Relaxed structures: In0.75Ga0.25As0.5625P0.4375/In0.375Al0.625As on InP(001)

Each layer is strained to the substrate's lattice, and an alloy is one quasirandom cell.

A superlattice of the two layers (Al15As39Ga6In27P9), relaxed in r2SCAN:
96
Lattice="8.3226 0 0 0 8.3226 0 0 0 34.9079" pbc="T T T"
In 0.034 4.176 0.725
Ga 4.15 4.178 0.7
In 4.178 8.286 0.678
In 8.32 8.297 0.751
As 6.134 4.18 2.124
As 2.212 4.077 2.223
P 6.216 8.304 2.17
As 2.126 0.08 2.29
In 6.15 2.044 3.647
Ga 2.198 2.088 3.722
In 2.151 6.224 3.732
In 6.17 6.279 3.674
As 0.086 2.077 5.002
As 8.304 6.254 5.146
P 4.098 2.066 5.216
As 4.179 6.256 5.358
Ga 4.148 0.08 6.633
Ga 4.188 4.081 6.582
In 8.278 4.121 6.602
In 0.015 0.047 6.651
P 2.202 0.037 8.012
P 6.122 0.043 7.989
As 2.179 4.135 7.993
P 6.123 4.118 7.97
In 6.161 6.231 9.423
In 6.18 2.091 9.509
In 2.147 6.282 9.476
In 2.134 2.052 9.56
P 8.305 2.06 10.912
As 8.31 6.266 10.947
P 4.174 2.149 11.075
As 4.161 6.163 11.124
In 0.024 4.093 12.425
Ga 4.152 4.077 12.447
In 4.193 0.065 12.541
In 8.291 0.075 12.493
As 2.192 4.025 13.938
As 6.144 4.118 13.856
P 6.252 0.042 14.005
As 2.073 0.135 14.069
In 2.115 6.206 15.396
In 6.202 6.241 15.372
Ga 2.156 2.116 15.528
In 6.178 2.085 15.506
As 0.095 2.188 16.908
As 8.313 6.134 16.886
P 4.069 2.082 17.004
As 4.164 6.251 16.996
Al 4.135 0.028 18.305
Al 4.144 4.141 18.289
Al 0.011 4.183 18.33
In 0.019 8.304 18.347
As 6.226 4.235 19.642
As 2.091 4.262 19.672
As 2.203 8.231 19.799
As 6.116 8.247 19.753
Al 6.196 6.207 21.144
In 2.117 2.123 21.194
In 6.203 2.114 21.189
Al 2.122 6.206 21.186
As 8.312 6.235 22.467
As 4.17 6.123 22.605
As 8.32 2.077 22.678
As 4.162 2.184 22.797
In 8.32 8.265 24.148
Al 4.165 4.196 24.16
In 8.319 4.21 24.154
In 4.164 8.273 24.154
As 2.188 4.179 25.626
As 6.134 4.177 25.631
As 2.079 8.314 25.735
As 6.243 8.315 25.74
Al 2.112 2.114 27.023
Al 6.213 2.114 27.025
Al 2.113 6.217 27.015
Al 6.211 6.216 27.017
As 0.001 2.187 28.342
As 0.001 6.133 28.283
As 4.162 6.243 28.398
As 4.163 2.082 28.453
Al 0.002 4.196 29.77
Al 4.163 4.197 29.786
Al 4.166 8.287 29.793
In 8.32 8.289 29.782
As 2.077 4.265 31.125
As 6.25 4.274 31.125
As 2.19 8.218 31.234
As 6.136 8.214 31.25
In 2.113 2.111 32.628
In 6.217 2.122 32.626
Al 2.104 6.208 32.647
Al 6.223 6.2 32.671
As 0.017 6.242 33.996
As 0.002 2.069 34.127
As 4.148 6.121 34.067
As 4.166 2.184 34.213
